Relaxed crystal structures

KCo2ScO4 (P-3m1), relaxed in r2SCAN+rVV10:
{"group": "P-3m1", "cell": {"a": 3.187, "c": 11.321}, "sites": [["Sc", "1a", 0, 0, 0], ["O", "2d", "1/3", "2/3", 0.0922], ["Co", "2d", "1/3", "2/3", 0.2643], ["O", "2d", "2/3", "1/3", 0.3289], ["K", "1b", 0, 0, 0.5]]}

Co2ScTaN4 (P-3m1), relaxed in r2SCAN+rVV10:
{"group": "P-3m1", "cell": {"a": 3.124, "c": 10.293}, "sites": [["Ta", "1a", 0, 0, 0], ["N", "2d", "1/3", "2/3", 0.104], ["Co", "2d", "1/3", "2/3", 0.2912], ["N", "2d", "2/3", "1/3", 0.3726], ["Sc", "1b", 0, 0, 0.5]]}

KCo2ScS4 (P-3m1), relaxed in r2SCAN+rVV10:
{"group": "P-3m1", "cell": {"a": 3.747, "c": 13.393}, "sites": [["Sc", "1a", 0, 0, 0], ["S", "2d", "1/3", "2/3", 0.1041], ["Co", "2d", "1/3", "2/3", 0.2735], ["S", "2d", "2/3", "1/3", 0.3314], ["K", "1b", 0, 0, 0.5]]}

KCo2ScSe4 (P-3m1), relaxed in r2SCAN+rVV10:
{"group": "P-3m1", "cell": {"a": 3.933, "c": 14.019}, "sites": [["Sc", "1a", 0, 0, 0], ["Se", "2d", "1/3", "2/3", 0.1045], ["Co", "2d", "1/3", "2/3", 0.2749], ["Se", "2d", "2/3", "1/3", 0.334], ["K", "1b", 0, 0, 0.5]]}

NaCo2InS4 (P-3m1), relaxed in r2SCAN+rVV10:
{"group": "P-3m1", "cell": {"a": 3.752, "c": 12.714}, "sites": [["In", "1a", 0, 0, 0], ["S", "2d", "1/3", "2/3", 0.1129], ["Co", "2d", "1/3", "2/3", 0.29], ["S", "2d", "2/3", "1/3", 0.3519], ["Na", "1b", 0, 0, 0.5]]}

LiCo2InS4 (P-3m1), relaxed in r2SCAN+rVV10:
{"group": "P-3m1", "cell": {"a": 3.726, "c": 12.232}, "sites": [["In", "1a", 0, 0, 0], ["S", "2d", "1/3", "2/3", 0.1182], ["Co", "2d", "1/3", "2/3", 0.302], ["S", "2d", "2/3", "1/3", 0.3682], ["Li", "1b", 0, 0, 0.5]]}

CoS (P-3m1), relaxed in r2SCAN+rVV10:
{"group": "P-3m1", "cell": {"a": 3.603, "c": 5.9}, "sites": [["S", "2d", "1/3", "2/3", 0.2551], ["Co", "2d", "1/3", "2/3", 0.6285]]}

NaCo2InSe4 (P-3m1), relaxed in r2SCAN+rVV10:
{"group": "P-3m1", "cell": {"a": 3.942, "c": 13.333}, "sites": [["In", "1a", 0, 0, 0], ["Se", "2d", "1/3", "2/3", 0.1128], ["Co", "2d", "1/3", "2/3", 0.2906], ["Se", "2d", "2/3", "1/3", 0.3536], ["Na", "1b", 0, 0, 0.5]]}
